Relaxed structures from a DFT study of Nb on Ru's site at the coherent twin boundary on (10-12) in Ru (P63/mmc)

They can include metastable forms and reference structures, such as a clean host or a free molecule. Learned potentials proposed many of the starting structures, and made any amorphous part.

A guest at one site (NbRu263), relaxed in r2SCAN:
264
Lattice="8.1128 -6.3332 0 8.1128 6.3332 0 0 0 34.8499" pbc="T T T"
Ru 2.7 -0.395 0.462
Ru 5.408 -0.391 0.461
Ru 8.113 -0.407 0.46
Ru 10.817 -0.391 0.461
Ru 13.525 -0.395 0.462
Ru 8.113 5.908 0.455
Ru 5.377 -4.153 0.986
Ru 10.849 -4.153 0.986
Nb 8.113 -4.144 0.982
Ru 5.412 2.189 0.977
Ru 8.113 2.183 0.978
Ru 10.814 2.189 0.977
Ru 4.053 -2.136 2.024
Ru 6.74 -2.114 2.031
Ru 9.486 -2.114 2.031
Ru 12.173 -2.136 2.024
Ru 6.764 4.19 2.018
Ru 9.462 4.19 2.018
Ru 1.375 0.437 2.576
Ru 14.851 0.437 2.576
Ru 4.055 0.456 2.563
Ru 6.769 0.468 2.563
Ru 9.457 0.468 2.563
Ru 12.171 0.456 2.563
Ru 5.415 -3.859 3.615
Ru 10.81 -3.859 3.615
Ru 5.406 2.471 3.62
Ru 8.113 2.475 3.619
Ru 10.82 2.471 3.62
Ru 8.113 -3.857 3.654
Ru 2.703 -1.277 4.124
Ru 5.406 -1.271 4.128
Ru 8.113 -1.277 4.105
Ru 10.819 -1.271 4.128
Ru 13.523 -1.277 4.124
Ru 8.113 5.065 4.114
Ru 1.353 0.721 5.2
Ru 4.054 0.721 5.196
Ru 6.76 0.72 5.193
Ru 9.466 0.72 5.193
Ru 12.172 0.721 5.196
Ru 14.873 0.721 5.2
Ru 4.055 -3.031 5.724
Ru 6.753 -3.025 5.739
Ru 9.473 -3.025 5.739
Ru 12.17 -3.031 5.724
Ru 6.76 3.298 5.726
Ru 9.466 3.298 5.726
Ru 2.704 -1.041 6.702
Ru 5.408 -1.031 6.695
Ru 8.113 -1.033 6.695
Ru 10.818 -1.031 6.695
Ru 13.521 -1.041 6.702
Ru 8.113 5.297 6.694
Ru 8.113 -4.635 7.34
Ru 2.704 1.692 7.34
Ru 5.408 1.696 7.336
Ru 8.113 1.687 7.328
Ru 10.817 1.696 7.336
Ru 13.522 1.692 7.34
Ru 4.056 -2.745 8.646
Ru 6.76 -2.746 8.648
Ru 9.465 -2.746 8.648
Ru 12.17 -2.745 8.646
Ru 1.35 -0.157 8.645
Ru 4.059 -0.157 8.646
Ru 6.757 -0.157 8.646
Ru 9.469 -0.157 8.646
Ru 12.167 -0.157 8.646
Ru 14.876 -0.157 8.645
Ru 6.761 3.587 8.648
Ru 9.465 3.587 8.648
Ru 8.113 -4.637 9.956
Ru 2.704 1.694 9.956
Ru 5.409 1.696 9.954
Ru 8.113 1.692 9.956
Ru 10.817 1.696 9.954
Ru 13.522 1.694 9.956
Ru 2.704 -1.035 10.594
Ru 5.408 -1.035 10.596
Ru 8.113 -1.033 10.594
Ru 10.817 -1.035 10.596
Ru 13.521 -1.035 10.594
Ru 8.113 5.299 10.595
Ru 4.056 -3.032 11.563
Ru 6.761 -3.032 11.564
Ru 9.465 -3.032 11.564
Ru 12.169 -3.032 11.563
Ru 6.761 3.301 11.562
Ru 9.465 3.301 11.562
Ru 1.352 0.72 12.095
Ru 4.056 0.72 12.094
Ru 6.761 0.72 12.095
Ru 9.465 0.72 12.095
Ru 12.169 0.72 12.094
Ru 14.873 0.72 12.095
Ru 2.704 -1.27 13.172
Ru 5.409 -1.27 13.172
Ru 8.113 -1.27 13.173
Ru 10.817 -1.27 13.172
Ru 13.521 -1.27 13.172
Ru 8.113 5.063 13.173
Ru 5.408 -3.86 13.667
Ru 8.113 -3.859 13.666
Ru 10.817 -3.86 13.667
Ru 5.409 2.474 13.666
Ru 8.113 2.474 13.666
Ru 10.817 2.474 13.666
Ru 1.352 0.455 14.724
Ru 4.056 0.455 14.724
Ru 6.761 0.455 14.723
Ru 9.465 0.455 14.723
Ru 12.169 0.455 14.724
Ru 14.873 0.455 14.724
Ru 4.056 -2.138 15.264
Ru 6.761 -2.138 15.264
Ru 9.465 -2.138 15.264
Ru 12.169 -2.138 15.264
Ru 6.761 4.195 15.264
Ru 9.465 4.195 15.264
Ru 5.408 -4.146 16.301
Ru 8.113 -4.147 16.301
Ru 10.817 -4.146 16.301
Ru 5.409 2.187 16.301
Ru 8.113 2.187 16.301
Ru 10.817 2.187 16.301
Ru 2.704 -0.397 16.82
Ru 5.409 -0.397 16.819
Ru 8.113 -0.397 16.82
Ru 10.817 -0.397 16.819
Ru 13.521 -0.397 16.82
Ru 8.113 5.936 16.819
Ru 4.056 -2.417 17.886
Ru 6.761 -2.417 17.886
Ru 9.465 -2.417 17.886
Ru 12.169 -2.417 17.886
Ru 6.761 3.916 17.886
Ru 9.465 3.916 17.886
Ru 6.761 -5.001 18.405
Ru 9.465 -5.001 18.405
Ru 4.056 1.332 18.405
Ru 6.761 1.332 18.405
Ru 9.465 1.332 18.405
Ru 12.169 1.332 18.405
Ru 2.704 -0.676 19.441
Ru 5.409 -0.677 19.441
Ru 8.113 -0.676 19.441
Ru 10.817 -0.677 19.441
Ru 13.521 -0.676 19.441
Ru 8.113 5.656 19.441
Ru 5.409 -3.27 19.982
Ru 8.113 -3.27 19.982
Ru 10.817 -3.27 19.982
Ru 5.409 3.063 19.982
Ru 8.113 3.063 19.982
Ru 10.817 3.063 19.982
Ru 1.352 1.045 21.039
Ru 4.057 1.045 21.039
Ru 6.76 1.045 21.039
Ru 9.465 1.045 21.039
Ru 12.169 1.045 21.039
Ru 14.874 1.045 21.039
Ru 4.056 -1.544 21.533
Ru 6.761 -1.544 21.533
Ru 9.465 -1.544 21.533
Ru 12.169 -1.544 21.533
Ru 6.761 4.789 21.533
Ru 9.465 4.789 21.533
Ru 5.409 -3.534 22.611
Ru 8.113 -3.534 22.611
Ru 10.817 -3.534 22.611
Ru 5.409 2.799 22.611
Ru 8.113 2.799 22.611
Ru 10.817 2.799 22.611
Ru 8.113 -6.116 23.143
Ru 2.704 0.218 23.142
Ru 5.409 0.217 23.143
Ru 8.113 0.217 23.142
Ru 10.817 0.217 23.143
Ru 13.521 0.218 23.142
Ru 4.056 -1.78 24.111
Ru 6.76 -1.78 24.11
Ru 9.465 -1.78 24.11
Ru 12.169 -1.78 24.111
Ru 6.76 4.553 24.11
Ru 9.465 4.553 24.11
Ru 6.761 1.824 24.75
Ru 9.465 1.824 24.75
Ru 6.76 -4.51 24.751
Ru 9.465 -4.51 24.751
Ru 4.056 1.824 24.751
Ru 12.169 1.824 24.751
Ru 5.409 -2.658 26.059
Ru 8.113 -2.657 26.059
Ru 10.817 -2.658 26.059
Ru 2.704 -0.068 26.061
Ru 5.409 -0.07 26.058
Ru 8.113 -0.067 26.061
Ru 10.816 -0.07 26.058
Ru 13.521 -0.068 26.061
Ru 5.409 3.675 26.06
Ru 8.113 3.675 26.06
Ru 10.816 3.675 26.06
Ru 8.113 6.264 26.058
Ru 6.761 -4.51 27.368
Ru 9.465 -4.51 27.368
Ru 4.058 1.823 27.368
Ru 6.761 1.823 27.367
Ru 9.464 1.823 27.367
Ru 12.168 1.823 27.368
Ru 4.055 -1.783 28.007
Ru 6.761 -1.782 28.01
Ru 9.465 -1.782 28.01
Ru 12.17 -1.783 28.007
Ru 6.761 4.552 28.009
Ru 9.464 4.552 28.009
Ru 8.113 -6.116 28.978
Ru 2.707 0.216 28.974
Ru 5.409 0.215 28.978
Ru 8.113 0.217 28.976
Ru 10.817 0.215 28.978
Ru 13.518 0.216 28.974
Ru 5.409 -3.532 29.506
Ru 8.113 -3.535 29.511
Ru 10.816 -3.532 29.506
Ru 5.409 2.795 29.511
Ru 8.113 2.802 29.513
Ru 10.817 2.795 29.511
Ru 4.055 -1.547 30.582
Ru 6.761 -1.545 30.588
Ru 9.465 -1.545 30.588
Ru 12.17 -1.547 30.582
Ru 6.761 4.788 30.588
Ru 9.465 4.788 30.588
Ru 1.348 1.042 31.069
Ru 4.058 1.039 31.083
Ru 6.759 1.045 31.08
Ru 9.467 1.045 31.08
Ru 12.167 1.039 31.083
Ru 14.878 1.042 31.069
Ru 5.406 -3.273 32.135
Ru 8.113 -3.273 32.149
Ru 10.819 -3.273 32.135
Ru 5.408 3.063 32.145
Ru 8.113 3.062 32.139
Ru 10.818 3.063 32.145
Ru 2.708 -0.688 32.677
Ru 5.403 -0.673 32.678
Ru 8.113 -0.68 32.683
Ru 10.822 -0.673 32.678
Ru 13.518 -0.688 32.677
Ru 8.113 5.665 32.69
Ru 6.743 -5.01 33.696
Ru 9.483 -5.01 33.696
Ru 4.056 1.33 33.717
Ru 6.763 1.327 33.719
Ru 9.462 1.327 33.719
Ru 12.17 1.33 33.717
Ru 4.058 -2.419 34.242
Ru 6.752 -2.396 34.221
Ru 9.474 -2.396 34.221
Ru 12.168 -2.419 34.242
Ru 6.758 3.907 34.233
Ru 9.468 3.907 34.233

A guest at one site (NbRu263), relaxed in r2SCAN:
264
Lattice="8.1128 -6.3332 0 8.1128 6.3332 0 0 0 34.8499" pbc="T T T"
Ru 2.701 -0.401 0.464
Ru 5.375 -0.393 0.454
Nb 8.113 -0.397 0.461
Ru 10.851 -0.393 0.454
Ru 13.525 -0.401 0.464
Ru 8.113 5.938 0.464
Ru 5.407 -4.152 0.98
Ru 10.819 -4.152 0.98
Ru 8.113 -4.14 0.981
Ru 5.413 2.183 0.981
Ru 8.113 2.218 0.986
Ru 10.812 2.183 0.981
Ru 6.751 -2.165 2.041
Ru 9.475 -2.165 2.041
Ru 4.057 -2.139 2.018
Ru 12.169 -2.139 2.018
Ru 6.755 4.202 2.029
Ru 9.47 4.202 2.029
Ru 1.348 0.458 2.563
Ru 4.056 0.455 2.565
Ru 6.74 0.465 2.584
Ru 9.486 0.465 2.584
Ru 12.169 0.455 2.565
Ru 14.878 0.458 2.563
Ru 5.404 -3.863 3.627
Ru 8.113 -3.856 3.621
Ru 10.822 -3.863 3.627
Ru 5.403 2.485 3.626
Ru 8.113 2.463 3.612
Ru 10.823 2.485 3.626
Ru 2.705 -1.269 4.113
Ru 5.406 -1.268 4.121
Ru 8.113 -1.266 4.107
Ru 10.819 -1.268 4.121
Ru 13.521 -1.269 4.113
Ru 8.113 5.062 4.116
Ru 1.354 0.716 5.198
Ru 4.055 0.724 5.196
Ru 6.763 0.719 5.208
Ru 9.463 0.719 5.208
Ru 12.17 0.724 5.196
Ru 14.872 0.716 5.198
Ru 4.056 -3.032 5.734
Ru 6.762 -3.033 5.727
Ru 9.464 -3.033 5.727
Ru 12.17 -3.032 5.734
Ru 6.759 3.3 5.724
Ru 9.467 3.3 5.724
Ru 2.705 -1.034 6.694
Ru 5.408 -1.04 6.699
Ru 8.113 -1.033 6.692
Ru 10.818 -1.04 6.699
Ru 13.521 -1.034 6.694
Ru 8.113 5.293 6.692
Ru 8.113 -4.635 7.337
Ru 2.704 1.696 7.337
Ru 5.406 1.698 7.34
Ru 8.113 1.697 7.335
Ru 10.819 1.698 7.34
Ru 13.522 1.696 7.337
Ru 4.057 -2.746 8.649
Ru 6.76 -2.747 8.647
Ru 9.466 -2.747 8.647
Ru 12.168 -2.746 8.649
Ru 1.349 -0.157 8.643
Ru 4.058 -0.157 8.645
Ru 6.761 -0.157 8.645
Ru 9.465 -0.157 8.645
Ru 12.168 -0.157 8.645
Ru 14.876 -0.157 8.643
Ru 6.76 3.587 8.649
Ru 9.466 3.587 8.649
Ru 8.113 -4.639 9.953
Ru 2.704 1.693 9.956
Ru 5.409 1.694 9.955
Ru 8.113 1.694 9.954
Ru 10.817 1.694 9.955
Ru 13.521 1.693 9.956
Ru 2.704 -1.034 10.593
Ru 5.409 -1.034 10.594
Ru 8.113 -1.035 10.594
Ru 10.817 -1.034 10.594
Ru 13.522 -1.034 10.593
Ru 8.113 5.298 10.594
Ru 4.056 -3.032 11.562
Ru 6.761 -3.032 11.562
Ru 9.465 -3.032 11.562
Ru 12.169 -3.032 11.562
Ru 6.761 3.301 11.562
Ru 9.465 3.301 11.562
Ru 1.352 0.72 12.094
Ru 4.056 0.72 12.094
Ru 6.761 0.72 12.094
Ru 9.465 0.72 12.094
Ru 12.169 0.72 12.094
Ru 14.874 0.72 12.094
Ru 2.704 -1.27 13.172
Ru 5.409 -1.27 13.172
Ru 8.113 -1.27 13.172
Ru 10.817 -1.27 13.172
Ru 13.521 -1.27 13.172
Ru 8.113 5.063 13.172
Ru 5.409 -3.859 13.666
Ru 8.113 -3.859 13.666
Ru 10.817 -3.859 13.666
Ru 5.408 2.474 13.666
Ru 8.113 2.474 13.666
Ru 10.817 2.474 13.666
Ru 1.352 0.455 14.723
Ru 4.056 0.455 14.723
Ru 6.761 0.455 14.723
Ru 9.465 0.455 14.723
Ru 12.169 0.455 14.723
Ru 14.873 0.455 14.723
Ru 4.056 -2.138 15.263
Ru 6.761 -2.138 15.264
Ru 9.465 -2.138 15.264
Ru 12.169 -2.138 15.263
Ru 6.761 4.195 15.263
Ru 9.465 4.195 15.263
Ru 5.409 -4.146 16.3
Ru 8.113 -4.146 16.3
Ru 10.817 -4.146 16.3
Ru 5.409 2.187 16.3
Ru 8.113 2.187 16.3
Ru 10.817 2.187 16.3
Ru 2.704 -0.397 16.819
Ru 5.409 -0.397 16.819
Ru 8.113 -0.397 16.819
Ru 10.817 -0.397 16.819
Ru 13.521 -0.397 16.819
Ru 8.113 5.936 16.819
Ru 4.056 -2.417 17.885
Ru 6.761 -2.417 17.885
Ru 9.465 -2.417 17.885
Ru 12.169 -2.417 17.885
Ru 6.761 3.916 17.885
Ru 9.465 3.916 17.885
Ru 6.761 -5.001 18.404
Ru 9.465 -5.001 18.404
Ru 4.056 1.332 18.404
Ru 6.761 1.332 18.404
Ru 9.465 1.332 18.404
Ru 12.169 1.332 18.404
Ru 2.704 -0.677 19.441
Ru 5.409 -0.677 19.441
Ru 8.113 -0.676 19.441
Ru 10.817 -0.677 19.441
Ru 13.521 -0.677 19.441
Ru 8.113 5.656 19.441
Ru 5.409 -3.27 19.981
Ru 8.113 -3.27 19.982
Ru 10.817 -3.27 19.981
Ru 5.409 3.063 19.981
Ru 8.113 3.063 19.981
Ru 10.817 3.063 19.981
Ru 1.352 1.045 21.039
Ru 4.056 1.045 21.038
Ru 6.761 1.045 21.038
Ru 9.465 1.045 21.038
Ru 12.169 1.045 21.038
Ru 14.874 1.045 21.039
Ru 4.056 -1.544 21.533
Ru 6.761 -1.544 21.533
Ru 9.465 -1.544 21.533
Ru 12.169 -1.544 21.533
Ru 6.761 4.789 21.533
Ru 9.465 4.789 21.533
Ru 5.409 -3.535 22.611
Ru 8.113 -3.534 22.611
Ru 10.817 -3.535 22.611
Ru 5.408 2.798 22.611
Ru 8.113 2.799 22.611
Ru 10.817 2.798 22.611
Ru 8.113 -6.116 23.143
Ru 2.704 0.217 23.142
Ru 5.408 0.217 23.142
Ru 8.113 0.217 23.141
Ru 10.817 0.217 23.142
Ru 13.521 0.217 23.142
Ru 4.057 -1.78 24.11
Ru 6.761 -1.78 24.11
Ru 9.465 -1.78 24.11
Ru 12.169 -1.78 24.11
Ru 6.761 4.553 24.11
Ru 9.465 4.553 24.11
Ru 6.76 -4.51 24.75
Ru 9.466 -4.51 24.75
Ru 4.056 1.824 24.75
Ru 6.76 1.824 24.75
Ru 9.465 1.824 24.75
Ru 12.169 1.824 24.75
Ru 5.409 -2.658 26.06
Ru 8.113 -2.659 26.059
Ru 10.817 -2.658 26.06
Ru 2.704 -0.068 26.061
Ru 5.409 -0.069 26.058
Ru 8.113 -0.07 26.059
Ru 10.817 -0.069 26.058
Ru 13.522 -0.068 26.061
Ru 5.409 3.676 26.06
Ru 8.113 3.675 26.06
Ru 10.817 3.676 26.06
Ru 8.113 6.263 26.055
Ru 6.76 -4.512 27.367
Ru 9.466 -4.512 27.367
Ru 4.056 1.824 27.369
Ru 6.761 1.822 27.368
Ru 9.465 1.822 27.368
Ru 12.169 1.824 27.369
Ru 4.056 -1.782 28.01
Ru 6.761 -1.78 28.006
Ru 9.465 -1.78 28.006
Ru 12.17 -1.782 28.01
Ru 6.763 4.555 28.008
Ru 9.463 4.555 28.008
Ru 8.113 -6.11 28.985
Ru 2.704 0.217 28.977
Ru 5.408 0.218 28.973
Ru 8.113 0.216 28.975
Ru 10.818 0.218 28.973
Ru 13.522 0.217 28.977
Ru 5.408 -3.536 29.509
Ru 8.113 -3.535 29.509
Ru 10.817 -3.536 29.509
Ru 5.408 2.801 29.504
Ru 8.113 2.798 29.512
Ru 10.818 2.801 29.504
Ru 6.751 -1.553 30.58
Ru 9.474 -1.553 30.58
Ru 4.055 -1.548 30.591
Ru 12.17 -1.548 30.591
Ru 6.759 4.79 30.586
Ru 9.466 4.79 30.586
Ru 1.351 1.046 31.085
Ru 4.059 1.04 31.082
Ru 6.759 1.042 31.077
Ru 9.467 1.042 31.077
Ru 12.167 1.04 31.082
Ru 14.875 1.046 31.085
Ru 5.405 -3.272 32.128
Ru 10.821 -3.272 32.128
Ru 5.409 3.068 32.135
Ru 8.113 3.06 32.143
Ru 10.817 3.068 32.135
Ru 8.113 -3.261 32.151
Ru 8.113 -0.677 32.648
Ru 2.705 -0.677 32.681
Ru 5.414 -0.68 32.688
Ru 10.812 -0.68 32.688
Ru 13.52 -0.677 32.681
Ru 8.113 5.653 32.683
Ru 6.768 -5.016 33.72
Ru 9.457 -5.016 33.72
Ru 4.057 1.328 33.721
Ru 6.738 1.346 33.706
Ru 9.488 1.346 33.706
Ru 12.169 1.328 33.721
Ru 4.054 -2.422 34.237
Ru 6.744 -2.442 34.231
Ru 9.482 -2.442 34.231
Ru 12.172 -2.422 34.237
Ru 6.763 3.918 34.244
Ru 9.463 3.918 34.244
